Relaxed structures: CaMg2Pt9

One point defect at a time was put into CaMg2Pt9: Mg vacancy; Pt vacancy (6-fold site); Pt vacancy (12-fold site). The perfect cell has 36 atoms. Its lattice was held, and the atoms relaxed.

CaMg2Pt9 (R-3m), relaxed in r2SCAN:
{"group": "R-3m", "cell": {"a": 5.288, "c": 26.161}, "sites": [["Ca", "3a", 0, 0, 0], ["Mg", "6c", 0, 0, 0.1431], ["Pt", "3b", 0, 0, 0.5], ["Pt", "6c", 0, 0, 0.3327], ["Pt", "18h", 0.0042, 0.5021, 0.9137]]}

CaMg2Pt9 (started in R-3m), relaxed in PBEsol (doubtful: it relaxed to a cell whose proportions differ from the given one's by over 8%):
{"group": "C2/m", "cell": {"a": 9.123, "b": 5.267, "c": 9.19, "beta": 109.32}, "sites": [["Ca", "2a", 0, 0, 0], ["Mg", "4i", 0.1432, 0, 0.4295], ["Pt", "2d", 0, 0.5, 0.5], ["Pt", "4i", 0.088, 0.5, 0.2577], ["Pt", "4i", 0.1672, 0.5, 0.0012], ["Pt", "8j", 0.1651, 0.2469, 0.7422]]}

A neutral Mg vacancy in CaMg2Pt9 (R-3m), 36-atom cell, relaxed in r2SCAN:
35
Lattice="0 9.1586 0 7.9316 4.5793 0 -2.6439 -1.5264 -8.7203" pbc="T T T"
Pt -0.005 0.041 -8.685
Pt 2.677 4.554 -8.685
Pt -0.031 6.088 -8.718
Pt 5.245 9.134 -8.696
Ca 2.623 7.62 -8.55
Pt 1.298 0.788 -6.467
Pt -1.346 5.329 -6.463
Pt 1.319 5.305 -6.484
Pt 3.976 5.309 -6.467
Pt -0.034 7.648 -6.484
Pt 5.315 7.646 -6.459
Pt 3.992 9.938 -6.459
Pt -1.303 0.759 -6.436
Pt 2.65 3.072 -6.436
Mg 0.011 3.044 -4.924
Mg 5.285 3.067 -4.924
Pt -0.025 6.091 -4.365
Pt 2.651 1.538 -4.339
Pt 5.301 6.106 -4.339
Mg 2.644 5.111 -3.958
Mg 0.46 8.893 -3.958
Mg 4.902 8.936 -3.898
Pt 1.292 2.283 -2.25
Pt 0.001 4.555 -2.265
Pt 5.267 4.557 -2.25
Pt 6.589 11.462 -2.265
Pt 1.324 6.87 -2.217
Pt 3.95 6.877 -2.191
Pt 6.613 6.89 -2.234
Pt 2.643 9.141 -2.191
Pt 3.986 11.441 -2.234
Pt 0.011 3.069 -0.011
Ca 2.65 4.584 -0.022
Ca 0.007 9.161 -0.022
Pt 5.307 12.213 -0.011

A neutral Mg vacancy in CaMg2Pt9 (R-3m), 36-atom cell, relaxed in PBEsol (doubtful: it relaxed to a cell whose proportions differ from the given one's by over 8%):
35
Lattice="0 9.1228 0 7.9006 4.5614 0 -2.6335 -1.5205 -8.6723" pbc="T T T"
Pt 0 0.023 -8.651
Ca 0.003 3.044 -8.669
Pt 2.654 4.549 -8.651
Ca -2.629 7.604 -8.669
Pt 5.241 9.108 -8.658
Ca 2.622 7.596 -8.512
Pt 1.316 5.291 -6.452
Pt -0.027 7.617 -6.452
Pt -1.298 0.754 -6.422
Pt 1.294 0.779 -6.44
Pt 2.638 3.06 -6.422
Pt -1.339 5.309 -6.438
Pt 3.955 5.293 -6.44
Pt 5.287 7.616 -6.437
Pt 3.972 9.894 -6.437
Mg 0.004 3.039 -4.917
Mg 5.267 3.045 -4.917
Pt 2.638 1.536 -4.325
Pt -0.023 6.069 -4.34
Pt 5.283 6.078 -4.325
Mg 2.634 4.922 -3.871
Mg 0.313 8.943 -3.871
Mg 4.988 8.962 -3.836
Pt 1.295 2.282 -2.234
Pt 0.002 4.54 -2.242
Pt 5.257 4.542 -2.234
Pt 1.324 6.846 -2.21
Pt 3.937 6.85 -2.194
Pt 6.594 6.858 -2.225
Pt 2.634 9.107 -2.194
Pt 3.969 11.405 -2.225
Pt 6.566 11.416 -2.242
Pt 0.007 3.049 -0.009
Pt 2.617 7.593 -0.001
Pt 5.277 12.165 -0.009

A neutral Pt vacancy (6-fold site) in CaMg2Pt9 (R-3m), 36-atom cell, relaxed in r2SCAN:
{"group": "C2/m", "cell": {"a": 9.159, "b": 15.863, "c": 9.239, "beta": 109.29}, "sites": [["Ca", "2a", 0, 0, 0], ["Ca", "4g", 0, 0.3267, 0], ["Mg", "4i", 0.1414, 0, 0.4234], ["Mg", "8j", 0.1454, 0.3346, 0.4355], ["Pt", "4h", 0, 0.1597, 0.5], ["Pt", "4i", 0.0998, 0.5, 0.3106], ["Pt", "4i", 0.1443, 0.5, 0.9905], ["Pt", "8j", 0.0831, 0.1652, 0.2537], ["Pt", "8j", 0.1592, 0.4174, 0.7285], ["Pt", "8j", 0.1675, 0.2504, 0.7366], ["Pt", "8j", 0.176, 0.0815, 0.7483], ["Pt", "8j", 0.177, 0.1616, 0.0059]]}

A neutral Pt vacancy (6-fold site) in CaMg2Pt9 (R-3m), 36-atom cell, relaxed in PBEsol (doubtful: it relaxed to a cell whose proportions differ from the given one's by over 8%):
{"group": "C2/m", "cell": {"a": 9.123, "b": 15.801, "c": 9.19, "beta": 109.32}, "sites": [["Ca", "2a", 0, 0, 0], ["Ca", "4g", 0, 0.3277, 0], ["Mg", "4i", 0.1424, 0, 0.4257], ["Mg", "8j", 0.1442, 0.3342, 0.4329], ["Pt", "4h", 0, 0.1626, 0.5], ["Pt", "4i", 0.0966, 0.5, 0.2964], ["Pt", "4i", 0.1468, 0.5, 0.9947], ["Pt", "8j", 0.0856, 0.1659, 0.2547], ["Pt", "8j", 0.1604, 0.4176, 0.7335], ["Pt", "8j", 0.1658, 0.2509, 0.7399], ["Pt", "8j", 0.1711, 0.0816, 0.7465], ["Pt", "8j", 0.1742, 0.1626, 0.0038]]}

A neutral Pt vacancy (12-fold site) in CaMg2Pt9 (R-3m), 36-atom cell, relaxed in r2SCAN:
35
Lattice="0 9.1586 0 7.9316 4.5793 0 -2.6439 -1.5264 -8.7203" pbc="T T T"
Pt -0.057 0.076 -8.685
Ca 0 3.199 -8.706
Pt 2.681 4.493 -8.685
Ca -2.517 7.559 -8.706
Ca 2.526 7.564 -8.71
Pt -1.319 5.344 -6.511
Pt 1.331 5.342 -6.504
Pt 3.944 5.353 -6.474
Pt 0.004 7.64 -6.504
Pt 5.303 7.664 -6.502
Pt 1.32 9.898 -6.474
Pt 4.001 9.919 -6.502
Pt -1.302 0.756 -6.389
Pt 2.647 3.074 -6.389
Mg -0.002 3.05 -4.985
Mg 5.284 3.052 -4.985
Mg 2.652 7.637 -5.024
Pt -0.013 6.098 -4.403
Pt 5.231 6.18 -4.343
Pt 2.68 10.599 -4.343
Mg -0.012 0.009 -3.74
Mg 2.645 4.565 -3.74
Mg 5.296 9.164 -3.73
Pt 1.298 2.284 -2.289
Pt 0.001 4.558 -2.283
Pt 5.27 4.561 -2.289
Pt 1.349 6.884 -2.287
Pt 6.592 11.46 -2.283
Pt 3.926 6.885 -2.162
Pt 6.609 6.881 -2.228
Pt 2.638 9.116 -2.162
Pt 3.976 11.442 -2.228
Pt 0.03 3.047 -0.022
Pt 5.298 3.082 -0.022
Pt 0.006 6.109 -0.023

A neutral Pt vacancy (12-fold site) in CaMg2Pt9 (R-3m), 36-atom cell, relaxed in PBEsol (doubtful: it relaxed to a cell whose proportions differ from the given one's by over 8%):
35
Lattice="0 9.1228 0 7.9006 4.5614 0 -2.6335 -1.5205 -8.6723" pbc="T T T"
Ca 0 3.185 -8.659
Ca -2.508 7.53 -8.659
Ca 2.518 7.536 -8.663
Pt -0.054 0.084 -8.644
Pt 2.679 4.473 -8.644
Pt -1.314 5.323 -6.482
Pt 1.324 5.322 -6.486
Pt 0.004 7.608 -6.486
Pt 5.28 7.632 -6.467
Pt 3.983 9.879 -6.467
Pt -1.3 0.752 -6.366
Pt 2.635 3.06 -6.366
Pt 3.929 5.33 -6.446
Pt 1.313 9.861 -6.446
Mg -0.002 3.04 -4.958
Mg 5.265 3.04 -4.958
Mg 2.637 7.604 -4.988
Pt -0.005 6.079 -4.38
Pt 5.213 6.146 -4.318
Pt 2.662 10.564 -4.318
Mg -0.01 0.007 -3.722
Mg 2.634 4.55 -3.722
Mg 5.273 9.126 -3.716
Pt 1.294 2.278 -2.263
Pt 0.001 4.543 -2.261
Pt 5.253 4.543 -2.263
Pt 1.343 6.857 -2.258
Pt 6.568 11.413 -2.261
Pt 6.585 6.854 -2.209
Pt 3.961 11.399 -2.209
Pt 3.912 6.858 -2.143
Pt 2.628 9.082 -2.143
Pt 0.03 3.037 -0.014
Pt 5.278 3.069 -0.014
Pt -0.006 6.078 -0.022
